Relaxed structures from a DFT study of interstitial H in amorphous Ga-Zn oxide (Ga:Zn = 2:1)

They can include metastable forms and reference structures, such as a clean host or a free molecule. Learned potentials proposed many of the starting structures, and made any amorphous part.

A periodic cell (Ga48HO96Zn24, charge +1), relaxed in r2SCAN:
169
Lattice="12.6909 0 0 0 12.6909 0 0 0 12.6909" pbc="T T T"
Ga 10.395 1.98 0.084
Ga 10.317 11.476 0.122
O 11.493 0.392 0.205
O 3.305 6.152 0.265
O 5.405 9.267 0.323
O 8.262 9.898 0.309
Ga 5.52 3.103 0.425
Ga 7.622 0.677 0.513
Ga 7.508 5.56 0.585
O 7.329 7.372 0.585
Zn 0.976 10.324 0.591
Ga 8.973 8.223 0.672
O 1.103 4.135 0.774
Ga 2.237 2.694 0.867
O 3.563 11.985 0.924
O 2.604 9.122 0.969
O 8.841 1.908 1.066
Ga 4.102 10.248 1.137
O 12.34 8.922 1.319
O 11.538 5.812 1.516
O 11.286 2.69 1.569
Ga 12.292 4.155 1.847
Ga 0.213 7.192 1.841
O 10.08 10.804 1.831
O 1.54 1.355 1.94
Zn 5.923 8.134 1.927
O 7.137 12.238 1.901
Ga 3.236 5.697 2.021
Ga 8.159 10.657 2.148
O 6.019 3.183 2.241
O 8.061 5.403 2.321
O 0.627 11.511 2.263
Ga 2.844 0.109 2.45
O 9.667 8.118 2.356
Ga 12.556 0.521 2.497
O 3.231 3.888 2.465
O 1.816 6.723 2.655
Ga 11.127 9.225 2.697
Zn 9.716 2.028 2.804
O 4.605 6.869 2.752
O 4.347 1.115 2.863
Zn 2.975 8.379 2.941
O 7.102 9.308 2.93
O 4.326 9.859 2.939
O 10.762 0.453 3.059
Ga 7.303 4.047 3.249
Zn 5.932 0.066 3.287
Ga 4.494 2.894 3.351
O 12.683 4.165 3.601
Zn 9.01 6.69 3.556
O 12.032 7.6 3.636
O 8.501 2.853 3.997
Ga 0.949 10.831 4.045
O 8.619 11.026 4.045
O 2.551 11.939 4.043
O 11.598 10.368 4.142
O 1.659 9.122 4.202
Ga 10.299 11.754 4.158
O 0.35 0.989 4.291
Zn 5.222 6.23 4.442
O 10.017 5.337 4.482
Zn 11.818 5.74 4.5
Zn 4.079 10.839 4.616
Ga 12.635 2.707 4.663
O 6.648 4.943 4.709
Ga 7.754 9.476 4.654
O 5.107 2.858 5.039
Ga 0.577 7.913 5.038
O 8.48 7.858 5.072
O 5.495 12.308 5.107
Ga 9.467 3.825 5.275
O 10.93 2.668 5.472
O 3.578 5.425 5.453
O 0.674 6.164 5.605
Zn 1.651 0.362 5.689
O 1.171 3.185 5.908
Ga 1.929 4.879 5.937
O 0.84 11.215 5.933
O 10.463 12.295 5.95
Zn 4.782 1.32 6.124
O 5.409 7.253 6.103
O 6.669 9.906 6.113
Ga 6.483 3.733 6.179
O 3.724 9.837 6.21
Zn 11.741 10.34 6.347
Ga 10.936 1.246 6.635
O 8.403 4.065 6.723
O 0.025 8.649 6.67
Ga 5.197 8.931 6.723
O 9.751 9.743 6.683
Ga 6.34 11.673 6.653
O 3.07 0.943 6.783
Ga 9.204 7.991 6.76
Ga 4.403 5.988 7.017
O 6.485 2.061 7.065
Zn 1.978 10.061 7.067
O 7.957 12.39 7.077
O 10.546 6.775 7.156
O 0.017 1.133 7.267
O 5.632 4.728 7.527
Ga 9.48 11.394 7.478
Ga 0.941 2.911 7.798
O 2.092 4.457 7.771
Zn 9.068 5.437 7.876
Ga 7.892 1.396 8.006
O 9.768 1.484 8.05
Ga 11.967 7.635 8.05
O 5.174 11.763 8.056
O 8.132 7.269 8.159
O 11.462 11.242 8.172
O 3.356 6.791 8.277
Ga 0.067 12.471 8.548
Zn 3.2 0.423 8.584
O 12.05 3.438 8.596
O 5.351 8.713 8.591
O 1.995 9.155 8.743
O 1.704 11.785 8.908
Ga 1.997 5.793 9.018
O 0.289 6.441 9
O 1.972 2.088 9.21
Ga 6.034 4.378 9.309
Ga 6.674 7.582 9.259
Ga 3.604 8.451 9.334
O 9.078 11.048 9.286
Zn 10.976 2.102 9.497
O 7.681 3.627 9.544
Zn 11.733 5.048 9.54
O 11.098 8.409 9.545
O 7.35 0.811 9.675
O 9.79 5.498 9.712
H 1.303 1.764 9.838
Zn 10.809 10.327 9.789
Ga 5.018 11.332 9.815
O 4.863 3.204 10.031
O 5.91 6.086 10.015
O 12.189 0.676 10.074
Zn 9.429 7.527 10.095
Ga 1.864 10.408 10.232
O 4.201 0.293 10.334
O 3.743 10.178 10.41
Ga 8.048 11.996 10.406
Zn 5.773 1.582 10.462
O 2.101 4.83 10.609
O 7.637 8.363 10.623
Zn 3.062 3.101 10.669
Ga 8.966 4.106 10.696
O 3.508 7.469 10.862
O 6.512 11.04 10.887
O 10.064 2.649 11.111
O 1.148 9.132 11.401
O 11.91 4.926 11.5
Zn 4.699 6.041 11.603
Ga 0.273 0.421 11.71
Zn 11.997 8.579 11.703
O 11.215 10.447 11.651
O 1.403 11.657 11.773
Zn 3.081 0.174 11.926
O 1.634 1.678 11.927
Ga 6.824 9.468 11.876
Ga 0.993 5.243 11.987
O 10.226 7.554 12.119
O 8.827 12.422 12.07
Ga 2.395 7.859 12.269
O 6.301 1.598 12.382
O 9.029 4.958 12.364
O 6.042 4.774 12.548
Ga 10.698 5.801 12.54
O 3.791 2.804 12.609
O 0.743 6.948 12.633

A periodic cell (Ga48HO96Zn24, charge +1), relaxed in HSE06:
169
Lattice="12.6909 0 0 0 12.6909 0 0 0 12.6909" pbc="T T T"
Ga 10.39 1.983 0.068
Ga 10.309 11.487 0.11
O 11.469 0.396 0.164
O 3.313 6.164 0.271
O 5.411 9.277 0.324
O 8.257 9.893 0.313
Ga 5.513 3.107 0.429
Ga 7.617 0.673 0.506
Ga 7.511 5.558 0.597
O 7.333 7.366 0.599
Zn 0.989 10.321 0.592
Ga 8.968 8.224 0.679
Ga 2.225 2.674 0.845
O 1.102 4.12 0.765
O 3.563 11.978 0.928
O 2.609 9.124 0.968
O 8.846 1.885 1.056
Ga 4.104 10.244 1.141
O 12.341 8.923 1.314
O 11.265 2.714 1.539
O 11.555 5.809 1.513
Ga 12.296 4.148 1.836
Ga 0.22 7.197 1.835
O 10.077 10.813 1.817
O 1.549 1.343 1.941
Zn 5.925 8.144 1.932
O 7.145 12.243 1.902
Ga 3.242 5.702 2.021
Ga 8.164 10.664 2.144
O 6.019 3.184 2.242
O 8.059 5.398 2.328
O 0.634 11.499 2.281
O 9.672 8.126 2.356
Ga 2.864 0.11 2.452
Ga 12.594 0.503 2.546
O 3.245 3.901 2.469
O 1.817 6.722 2.645
Ga 11.13 9.231 2.688
Zn 9.731 2.026 2.783
O 4.603 6.871 2.764
O 4.355 1.119 2.867
Zn 2.98 8.373 2.946
O 7.111 9.319 2.928
O 4.329 9.854 2.936
O 10.796 0.458 3.069
Zn 5.948 0.086 3.292
Ga 4.496 2.9 3.35
Ga 7.304 4.042 3.252
O 12.672 4.141 3.589
Zn 9.017 6.69 3.562
O 12.04 7.604 3.626
O 8.519 2.86 3.982
O 8.633 11.025 4.037
O 2.561 11.932 4.036
O 11.6 10.367 4.132
Ga 0.967 10.815 4.051
O 1.662 9.108 4.213
Ga 10.308 11.753 4.152
O 0.38 1.005 4.308
O 10.024 5.34 4.493
Zn 11.829 5.734 4.459
Zn 5.205 6.218 4.459
Ga 7.763 9.48 4.645
Zn 4.092 10.836 4.615
Ga 12.634 2.712 4.682
O 6.637 4.93 4.705
O 5.108 2.855 5.035
Ga 0.566 7.91 5.039
O 8.48 7.866 5.073
O 5.51 12.301 5.105
Ga 9.469 3.826 5.27
O 10.928 2.663 5.474
O 3.57 5.416 5.482
O 0.673 6.162 5.586
Zn 1.668 0.349 5.694
O 1.157 3.198 5.926
O 0.851 11.204 5.929
O 10.466 12.294 5.941
Ga 1.919 4.886 5.955
Zn 4.793 1.318 6.121
O 5.394 7.245 6.116
O 6.669 9.897 6.099
Ga 6.484 3.734 6.182
O 3.741 9.83 6.207
Zn 11.745 10.34 6.348
Ga 10.933 1.241 6.633
Ga 6.348 11.657 6.646
O 8.403 4.076 6.711
O 0.012 8.64 6.668
Ga 5.206 8.924 6.726
O 9.751 9.743 6.687
O 3.085 0.928 6.787
Ga 9.193 7.998 6.762
Ga 4.4 5.983 7.036
O 6.5 2.058 7.05
Zn 1.999 10.054 7.061
O 7.961 12.379 7.062
O 10.527 6.786 7.165
O 0.006 1.136 7.274
O 5.628 4.72 7.533
Ga 9.485 11.393 7.47
Ga 0.919 2.92 7.809
O 2.065 4.465 7.784
Zn 9.059 5.448 7.874
Ga 7.889 1.373 7.992
O 9.761 1.477 8.038
Ga 11.949 7.637 8.049
O 5.199 11.741 8.051
O 8.118 7.278 8.155
O 11.457 11.251 8.167
O 3.354 6.778 8.297
Ga 0.06 12.474 8.549
Zn 3.174 0.433 8.596
O 12.036 3.44 8.607
O 5.347 8.7 8.59
O 2.01 9.156 8.741
O 1.69 11.781 8.915
Ga 1.979 5.801 9.022
O 0.275 6.445 8.99
O 1.96 2.095 9.213
Ga 6.031 4.381 9.314
Ga 6.673 7.583 9.265
Ga 3.607 8.447 9.34
O 9.074 11.064 9.275
Zn 10.962 2.094 9.493
Zn 11.724 5.053 9.548
O 11.086 8.413 9.54
O 7.673 3.645 9.567
O 7.343 0.809 9.662
O 9.781 5.505 9.715
H 1.3 1.769 9.843
Zn 10.792 10.324 9.778
Ga 5.018 11.33 9.804
O 4.863 3.206 10.029
O 5.905 6.089 10.011
O 12.197 0.684 10.068
Zn 9.428 7.523 10.106
Ga 1.868 10.4 10.228
O 4.203 0.285 10.329
O 3.743 10.184 10.399
Ga 8.038 11.996 10.394
Zn 5.772 1.583 10.468
O 2.088 4.843 10.614
O 7.628 8.358 10.633
Zn 3.063 3.121 10.661
Ga 8.964 4.119 10.702
O 3.521 7.488 10.877
O 6.512 11.033 10.871
O 10.059 2.664 11.105
O 1.152 9.131 11.4
O 11.906 4.942 11.508
Zn 4.71 6.056 11.612
O 11.198 10.453 11.641
Ga 0.265 0.411 11.704
Zn 11.992 8.599 11.714
O 1.393 11.652 11.77
Zn 3.074 0.154 11.919
O 1.632 1.658 11.928
Ga 6.825 9.476 11.877
Ga 0.986 5.246 11.995
O 10.223 7.554 12.134
O 8.804 12.41 12.06
Ga 2.398 7.858 12.274
O 6.299 1.606 12.388
O 9.029 4.969 12.368
O 3.785 2.807 12.612
O 6.045 4.775 12.563
Ga 10.696 5.806 12.55
O 0.753 6.948 12.635

A periodic cell (Ga48HO96Zn24, net moment 1 μB), relaxed in r2SCAN:
169
Lattice="12.6909 0 0 0 12.6909 0 0 0 12.6909" pbc="T T T"
Ga 10.458 1.994 0.085
Ga 10.401 11.534 0.141
O 11.594 0.428 0.184
O 3.886 2.312 0.178
O 3.305 6.162 0.298
O 5.405 9.254 0.337
O 8.239 9.867 0.319
Ga 7.697 0.674 0.51
Ga 5.541 3.007 0.47
Ga 7.472 5.512 0.613
O 7.318 7.325 0.597
Zn 1.098 10.447 0.586
Ga 8.953 8.196 0.665
O 1.169 4.209 0.835
Ga 2.251 2.719 0.858
O 3.607 11.981 0.945
O 2.638 9.133 1.044
O 8.914 1.898 1.083
Ga 4.145 10.255 1.194
O 12.361 8.909 1.348
O 11.55 5.81 1.525
O 11.347 2.697 1.582
O 10.094 10.802 1.819
O 1.552 1.327 1.873
Ga 12.333 4.173 1.881
Ga 0.227 7.184 1.886
Zn 5.935 8.109 1.933
O 7.162 12.23 1.878
Ga 3.25 5.699 2.052
Ga 8.17 10.637 2.127
O 0.591 11.496 2.231
O 6.073 3.096 2.289
O 8.044 5.378 2.347
O 9.667 8.101 2.345
Ga 2.88 0.135 2.443
Ga 12.565 0.535 2.435
O 3.292 3.89 2.46
O 1.829 6.715 2.687
Ga 11.12 9.213 2.696
Zn 9.754 2.045 2.829
O 4.617 6.864 2.79
O 7.119 9.285 2.92
O 10.775 0.445 3.024
O 4.365 1.083 2.986
Zn 3.008 8.38 2.986
O 4.374 9.853 2.99
Zn 5.975 0.035 3.279
Ga 7.31 4.023 3.294
Ga 4.522 2.877 3.375
O 0.01 4.182 3.639
Zn 9.009 6.677 3.557
O 12.027 7.587 3.655
O 8.516 2.832 4.029
Ga 0.95 10.816 4.015
O 8.621 11.01 4.02
O 2.543 11.902 3.987
O 11.594 10.357 4.129
Ga 10.302 11.749 4.122
O 0.371 1.013 4.235
O 1.648 9.106 4.188
O 10.008 5.308 4.471
Zn 5.22 6.221 4.488
Zn 11.8 5.743 4.551
Ga 7.763 9.461 4.646
Ga 12.649 2.709 4.688
O 6.648 4.929 4.748
Zn 4.074 10.87 4.654
O 5.088 2.875 5.084
O 8.478 7.838 5.067
Ga 0.577 7.92 5.06
O 5.572 12.26 5.095
Ga 9.462 3.819 5.311
O 10.93 2.665 5.465
O 3.562 5.43 5.485
Zn 1.629 0.362 5.648
O 0.665 6.169 5.63
O 1.197 3.166 5.93
O 0.842 11.205 5.896
O 10.432 12.298 5.902
Ga 1.911 4.876 5.963
Zn 4.825 1.265 6.077
O 6.682 9.855 6.115
Ga 6.464 3.725 6.23
O 5.399 7.231 6.154
O 3.719 9.831 6.227
Zn 11.758 10.347 6.324
Ga 10.912 1.226 6.617
O 3.16 0.697 6.665
O 12.665 8.638 6.665
Ga 5.188 8.923 6.749
O 9.735 9.733 6.658
Ga 6.378 11.622 6.656
O 8.389 4.061 6.756
Ga 9.184 7.985 6.768
O 6.49 2.032 7.075
Ga 4.371 5.978 7.063
O 10.512 6.731 7.119
O 7.985 12.346 7.1
O 12.678 1.13 7.207
Zn 2.029 10.21 7.161
Ga 9.515 11.366 7.496
O 5.578 4.688 7.588
Ga 0.942 2.884 7.842
O 2.046 4.505 7.798
Zn 9.065 5.446 7.888
Ga 7.894 1.348 8.006
O 9.756 1.504 8.033
Ga 11.912 7.625 8.028
O 11.459 11.32 8.089
O 5.232 11.692 8.051
O 8.1 7.253 8.152
O 3.35 6.805 8.326
Ga 0.113 12.542 8.544
Zn 3.161 0.515 8.554
O 12.018 3.449 8.582
O 5.348 8.695 8.614
O 1.988 9.155 8.781
O 1.737 11.755 8.775
O 1.943 1.954 9.044
Ga 1.949 5.843 9.033
O 0.232 6.47 9.036
Ga 6.662 7.56 9.277
O 9.178 11.045 9.333
Ga 5.935 4.359 9.388
Ga 3.602 8.483 9.374
O 10.968 8.451 9.407
Zn 10.984 2.095 9.487
Zn 11.709 5.034 9.564
O 7.359 0.78 9.677
O 7.57 3.585 9.661
O 9.752 5.476 9.736
Zn 10.97 10.38 9.78
Ga 5.027 11.373 9.818
H 12.676 10.361 9.866
O 12.059 0.571 10.077
O 5.89 6.08 10.064
Zn 9.425 7.557 10.121
O 4.74 3.253 10.21
Ga 1.857 10.479 10.243
O 4.249 0.339 10.304
Zn 2.792 2.989 10.399
O 3.744 10.216 10.4
Ga 8.089 11.976 10.415
Zn 5.797 1.639 10.451
O 2.101 4.864 10.617
O 7.622 8.345 10.642
Ga 8.929 4.082 10.716
O 3.507 7.507 10.909
O 6.533 11.044 10.89
O 10.077 2.655 11.116
O 11.914 4.916 11.53
O 1.191 9.252 11.546
Ga 0.38 0.582 11.595
Zn 4.653 6.007 11.611
O 11.14 10.367 11.698
O 1.533 11.839 11.731
O 1.606 1.936 11.862
Ga 6.809 9.473 11.874
Zn 3.253 0.392 11.999
Ga 0.998 5.26 12.001
Zn 12.04 8.622 11.965
O 10.231 7.535 12.131
O 8.884 12.413 12.075
O 6.443 1.629 12.335
Ga 2.42 7.891 12.329
O 9.008 4.936 12.39
O 5.97 4.724 12.638
Ga 10.683 5.779 12.557
O 0.754 6.975 12.643

A periodic cell (Ga48HO96Zn24, net moment 1 μB), relaxed in HSE06:
169
Lattice="12.6909 0 0 0 12.6909 0 0 0 12.6909" pbc="T T T"
Ga 10.457 1.998 0.078
Ga 10.412 11.541 0.111
O 11.585 0.441 0.164
O 3.892 2.327 0.195
O 3.301 6.164 0.299
O 5.415 9.274 0.342
O 8.245 9.866 0.315
Ga 7.7 0.667 0.5
Ga 5.548 3.013 0.481
Ga 7.478 5.517 0.626
O 7.324 7.326 0.614
Zn 1.113 10.455 0.589
Ga 8.95 8.201 0.677
O 1.165 4.193 0.823
Ga 2.253 2.713 0.864
O 2.647 9.14 1.042
O 3.595 11.98 0.953
O 8.919 1.877 1.072
Ga 4.149 10.26 1.198
O 12.368 8.918 1.348
O 11.57 5.814 1.524
O 11.32 2.729 1.563
O 10.103 10.809 1.789
O 1.555 1.33 1.892
Ga 12.336 4.171 1.873
Ga 0.234 7.196 1.884
Zn 5.938 8.127 1.939
O 7.175 12.237 1.877
Ga 3.255 5.709 2.051
Ga 8.187 10.65 2.118
O 6.071 3.102 2.298
O 9.677 8.113 2.349
O 0.611 11.495 2.251
O 8.04 5.378 2.357
Ga 2.886 0.135 2.453
Ga 12.593 0.52 2.482
O 3.298 3.905 2.469
O 1.832 6.721 2.676
Ga 11.125 9.231 2.686
Zn 9.762 2.044 2.81
O 4.616 6.87 2.796
O 7.134 9.305 2.912
O 10.801 0.451 3.038
O 4.367 1.088 2.985
Zn 3.01 8.386 2.986
O 4.379 9.86 2.987
Zn 5.987 0.056 3.278
Ga 7.311 4.023 3.3
Ga 4.518 2.881 3.377
O 0.001 4.162 3.63
Zn 9.019 6.68 3.564
O 12.036 7.594 3.644
O 8.527 2.839 4.016
Ga 0.965 10.808 4.031
O 8.648 11.008 4.007
O 2.549 11.905 3.996
O 11.604 10.363 4.119
Ga 10.318 11.754 4.132
O 1.653 9.1 4.202
O 0.388 1.024 4.258
O 10.013 5.306 4.475
Zn 11.809 5.741 4.511
Zn 5.199 6.212 4.501
Ga 7.775 9.469 4.632
Ga 12.644 2.713 4.705
O 6.628 4.915 4.746
Zn 4.087 10.874 4.655
O 5.072 2.872 5.087
O 8.47 7.846 5.065
Ga 0.567 7.919 5.058
O 5.583 12.265 5.092
Ga 9.461 3.818 5.308
O 10.925 2.66 5.47
O 3.551 5.426 5.511
O 0.663 6.169 5.612
Zn 1.635 0.356 5.668
O 1.179 3.178 5.947
O 0.849 11.197 5.906
O 10.446 12.295 5.907
Ga 1.899 4.882 5.977
Zn 4.819 1.263 6.083
O 6.682 9.855 6.092
Ga 6.452 3.725 6.233
O 5.375 7.233 6.159
O 3.736 9.838 6.231
Zn 11.761 10.35 6.345
Ga 10.909 1.225 6.622
Ga 6.393 11.616 6.643
O 3.164 0.682 6.691
O 8.381 4.065 6.742
O 12.639 8.622 6.657
Ga 5.198 8.926 6.75
O 9.726 9.732 6.66
Ga 9.163 7.991 6.769
O 6.492 2.034 7.069
Ga 4.364 5.982 7.079
O 10.479 6.726 7.108
O 7.996 12.351 7.07
O 12.666 1.128 7.226
Zn 2.057 10.227 7.167
Ga 9.515 11.364 7.494
O 5.571 4.69 7.593
O 2.021 4.514 7.805
Ga 0.919 2.893 7.854
Zn 9.044 5.45 7.886
Ga 7.888 1.333 7.989
O 9.746 1.503 8.026
Ga 11.879 7.603 8.004
O 5.274 11.665 8.05
O 8.076 7.255 8.144
O 11.448 11.308 8.115
O 3.339 6.801 8.342
Zn 3.119 0.528 8.581
O 12.002 3.452 8.591
O 5.343 8.682 8.608
Ga 0.082 12.533 8.555
O 2.004 9.172 8.787
O 1.699 11.752 8.819
Ga 1.928 5.85 9.032
O 0.214 6.47 9.014
O 1.933 1.984 9.053
Ga 6.657 7.562 9.281
O 9.132 11.05 9.31
Ga 5.932 4.367 9.392
O 10.933 8.418 9.385
Ga 3.609 8.479 9.383
Zn 10.967 2.092 9.488
H 0.081 9.799 9.537
Zn 11.702 5.037 9.576
O 7.35 0.789 9.664
O 7.561 3.607 9.687
O 9.74 5.478 9.738
Zn 10.904 10.329 9.771
Ga 5.039 11.383 9.81
O 12.063 0.586 10.082
O 5.881 6.085 10.061
Zn 9.407 7.529 10.142
O 4.739 3.261 10.209
O 4.249 0.336 10.303
Ga 1.894 10.494 10.269
Zn 2.791 3.016 10.397
O 3.767 10.221 10.389
Ga 8.077 11.988 10.404
Zn 5.794 1.647 10.46
O 2.082 4.883 10.619
Ga 8.926 4.095 10.729
O 7.608 8.34 10.651
O 3.524 7.528 10.926
O 6.533 11.052 10.892
O 10.075 2.675 11.119
O 11.917 4.943 11.538
O 1.206 9.259 11.536
Ga 0.377 0.577 11.597
Zn 4.66 6.018 11.622
O 11.209 10.42 11.665
O 1.524 11.832 11.731
O 1.629 1.905 11.876
Ga 6.813 9.487 11.875
Zn 3.252 0.404 12.005
Ga 0.998 5.274 12.015
Zn 12.045 8.656 11.979
O 10.233 7.548 12.147
O 8.878 12.405 12.061
O 6.442 1.632 12.345
Ga 2.421 7.901 12.33
O 9.012 4.959 12.395
Ga 10.688 5.794 12.568
O 0.761 6.987 12.647
O 5.981 4.726 12.654

A periodic cell (Ga48HO96Zn24, charge -1), relaxed in r2SCAN:
169
Lattice="12.6909 0 0 0 12.6909 0 0 0 12.6909" pbc="T T T"
Ga 10.464 1.988 0.07
O 11.583 0.422 0.169
O 3.838 2.266 0.152
Ga 10.386 11.524 0.155
O 3.325 6.186 0.316
O 8.22 9.854 0.333
O 5.41 9.237 0.35
Ga 7.69 0.674 0.507
Ga 5.496 2.989 0.463
Ga 7.467 5.482 0.607
O 7.318 7.297 0.596
Zn 1.155 10.486 0.578
Ga 8.948 8.185 0.659
Ga 2.186 2.699 0.789
O 1.198 4.256 0.882
O 3.673 11.965 0.984
O 8.914 1.898 1.066
O 2.659 9.131 1.099
Ga 4.173 10.231 1.248
O 12.365 8.896 1.38
O 11.544 5.813 1.53
O 11.345 2.714 1.561
O 1.552 1.302 1.832
Ga 12.333 4.182 1.888
Ga 0.235 7.178 1.899
Zn 5.952 8.076 1.939
O 10.07 10.809 1.85
O 7.152 12.228 1.875
Ga 3.247 5.695 2.059
Ga 8.148 10.626 2.134
O 0.587 11.484 2.225
O 6.077 3.079 2.275
O 8.045 5.354 2.34
O 9.661 8.082 2.342
Ga 2.896 0.146 2.44
Ga 12.572 0.525 2.424
O 3.32 3.897 2.468
O 1.831 6.704 2.711
Ga 11.11 9.194 2.706
Zn 9.762 2.056 2.809
O 4.622 6.857 2.807
O 7.128 9.256 2.93
O 10.783 0.456 2.998
O 4.368 1.094 3.001
Zn 3.024 8.366 3.016
O 4.407 9.831 3.038
Zn 5.979 0.041 3.28
Ga 7.306 4.008 3.296
Ga 4.532 2.887 3.38
O 0 4.181 3.647
Zn 9 6.659 3.556
O 12.018 7.571 3.669
O 8.52 2.819 4.025
Ga 0.958 10.808 4
O 8.59 11.018 4.021
O 2.555 11.89 3.965
O 11.579 10.351 4.12
Ga 10.283 11.746 4.076
O 0.394 1.021 4.211
O 1.646 9.095 4.189
O 10.008 5.286 4.46
Zn 5.226 6.216 4.505
Zn 11.794 5.74 4.572
Ga 12.65 2.704 4.691
O 6.669 4.939 4.748
Ga 7.775 9.453 4.66
Zn 4.083 10.881 4.668
O 5.143 2.879 5.072
O 8.463 7.812 5.066
Ga 0.568 7.921 5.066
O 5.589 12.263 5.096
Ga 9.473 3.798 5.312
O 10.938 2.65 5.472
O 3.567 5.417 5.498
O 0.666 6.17 5.644
Zn 1.624 0.356 5.659
O 10.4 12.311 5.841
O 1.194 3.167 5.934
O 0.841 11.205 5.861
Ga 1.909 4.874 5.976
Zn 4.861 1.275 6.069
O 6.67 9.846 6.115
Ga 6.489 3.732 6.238
O 5.392 7.225 6.173
O 3.716 9.832 6.231
Zn 11.74 10.366 6.288
O 3.175 0.759 6.617
Ga 10.93 1.186 6.611
O 12.623 8.645 6.645
O 9.675 9.73 6.616
Ga 6.389 11.614 6.657
O 8.4 4.064 6.754
Ga 9.175 7.976 6.769
Ga 5.178 8.921 6.761
O 6.511 2.034 7.083
Ga 4.368 5.968 7.081
O 10.505 6.72 7.106
O 7.992 12.334 7.113
O 0.003 1.108 7.214
Zn 2.037 10.242 7.168
Ga 9.52 11.344 7.514
O 5.587 4.684 7.596
Ga 0.951 2.859 7.846
O 2.051 4.503 7.805
Zn 9.073 5.447 7.893
Ga 7.911 1.335 8.009
O 9.767 1.514 8.017
Ga 11.906 7.627 8.019
O 11.413 11.341 8.013
O 5.23 11.707 8.04
O 8.086 7.246 8.151
O 3.364 6.798 8.351
Zn 3.181 0.522 8.512
Ga 0.117 12.461 8.543
O 12.035 3.453 8.577
O 5.336 8.708 8.629
O 1.809 11.767 8.634
O 1.945 9.11 8.755
O 1.991 1.966 9.038
Ga 1.945 5.848 9.033
O 0.227 6.466 9.023
Ga 6.653 7.564 9.28
O 9.185 11.026 9.347
Ga 5.937 4.359 9.401
Ga 3.57 8.512 9.389
O 10.956 8.453 9.374
Zn 11.004 2.086 9.467
Zn 11.718 5.029 9.568
O 7.379 0.781 9.687
O 7.572 3.586 9.665
O 9.762 5.472 9.736
Zn 11.046 10.367 9.794
Ga 4.99 11.354 9.8
H 0.063 10.72 9.949
O 12.094 0.588 10.046
O 5.893 6.08 10.073
Zn 9.433 7.586 10.131
O 4.745 3.255 10.229
Ga 1.694 10.458 10.168
O 4.273 0.343 10.296
Zn 5.808 1.634 10.441
Zn 2.785 3.001 10.412
O 3.658 10.248 10.356
Ga 8.085 11.952 10.41
O 2.118 4.894 10.631
O 7.616 8.341 10.648
Ga 8.943 4.076 10.709
O 3.526 7.54 10.931
O 6.507 11.03 10.875
O 10.086 2.647 11.099
O 11.921 4.917 11.537
Ga 0.389 0.618 11.579
Zn 4.647 6.023 11.612
O 1.224 9.273 11.616
O 11.065 10.314 11.747
O 1.442 2.109 11.825
O 1.591 11.934 11.782
Ga 6.8 9.474 11.873
Zn 3.327 0.294 11.999
Ga 1.001 5.263 12.014
Zn 12.062 8.661 12.018
O 10.225 7.525 12.13
O 8.861 12.396 12.082
O 6.412 1.611 12.344
O 9.01 4.92 12.388
Ga 2.429 7.917 12.352
O 5.952 4.704 12.641
Ga 10.683 5.777 12.559
O 0.765 6.975 12.662
